Relaxed structures: Fm-3m Al(111) on Pnna SnWO4(010)

4 cells of Al(111) on 1 of SnWO4(010), with [1-21] along [001]; the film is strained by +2.2% and −1.1% in the plane and −0.2% along its normal. The learned potential PET-MAD placed the film on the substrate, for up to three pairs of terminations. DFT then relaxed up to 6 Å on each side of the interface, with the rest of the substrate held and the rest of the film rigid, and the same atoms of each slab alone.

The interface (Al24O32Sn8W8), relaxed in r2SCAN+rVV10:
72
Lattice="4.9797 0 0 0 5.5638 0 0 0 50.4" pbc="T T F"
Sn 3.763 3.904 6.835
O 4.376 2.086 7.683
O 0.465 4.723 7.732
O 2.319 0.748 8.816
O 2.748 3.66 8.772
W 3.699 1.724 9.348
W 1.234 4.558 9.391
O 4.814 0.427 9.926
O 0.26 3.183 9.958
O 2.979 2.248 11.019
O 1.988 5.019 11.082
Sn 1.387 1.391 12.25
Sn 3.593 4.173 12.25
O 2.982 0.553 13.466
O 1.998 3.335 13.466
O 0.001 2.081 14.609
O 4.978 4.863 14.609
W 3.735 0.894 15.166
W 1.245 3.675 15.166
O 2.489 2.081 15.724
O 2.491 4.863 15.724
O 4.487 0.553 16.867
O 0.492 3.335 16.867
Sn 1.103 1.391 18.083
Sn 3.877 4.173 18.083
O 4.487 2.229 19.3
O 0.492 5.011 19.3
O 2.489 0.701 20.442
O 2.491 3.483 20.442
W 3.735 1.888 21
W 1.245 4.67 21
O 0.001 0.701 21.557
O 4.978 3.483 21.557
O 2.982 2.229 22.7
O 1.998 5.011 22.7
Sn 1.387 1.391 23.917
Sn 3.593 4.173 23.917
O 2.993 0.541 25.09
O 2.01 3.319 25.163
O 4.733 2.374 26.235
O 0.152 5.125 26.271
W 3.757 0.988 26.772
W 1.288 3.821 26.832
O 2.237 1.917 27.369
O 2.638 4.835 27.379
O 4.47 0.835 28.475
O 0.623 3.444 28.511
Sn 1.207 1.613 29.28
Al 1.787 1.304 32.071
Al 4.251 2.703 32.098
Al 1.766 4.096 32.106
Al 4.249 5.485 32.093
Al 3.429 1.308 34.423
Al 0.932 2.697 34.418
Al 3.421 4.091 34.416
Al 0.934 5.481 34.422
Al 0.083 1.307 36.706
Al 2.573 2.698 36.706
Al 0.083 4.089 36.706
Al 2.573 5.48 36.706
Al 1.743 1.307 38.997
Al 4.233 2.698 38.997
Al 1.743 4.089 38.997
Al 4.233 5.48 38.997
Al 3.386 1.303 41.284
Al 0.897 2.693 41.284
Al 3.386 4.085 41.284
Al 0.897 5.475 41.284
Al 0.056 1.296 43.595
Al 2.545 2.687 43.595
Al 0.056 4.078 43.595
Al 2.545 5.469 43.595

The strained slab of Fm-3m Al(111) alone (Al24), relaxed in r2SCAN+rVV10:
24
Lattice="4.9797 0 0 0 5.5638 0 0 0 25.6" pbc="T T F"
Al 1.779 1.308 7.056
Al 4.269 2.699 7.056
Al 1.779 4.09 7.056
Al 4.269 5.481 7.056
Al 3.433 1.306 9.368
Al 0.944 2.697 9.368
Al 3.433 4.088 9.368
Al 0.944 5.478 9.368
Al 0.089 1.307 11.655
Al 2.579 2.698 11.655
Al 0.089 4.089 11.655
Al 2.579 5.48 11.655
Al 1.749 1.307 13.946
Al 4.239 2.698 13.946
Al 1.749 4.089 13.946
Al 4.239 5.48 13.946
Al 3.392 1.303 16.233
Al 0.902 2.693 16.233
Al 3.392 4.085 16.233
Al 0.902 5.475 16.233
Al 0.061 1.296 18.544
Al 2.551 2.687 18.544
Al 0.061 4.078 18.544
Al 2.551 5.469 18.544
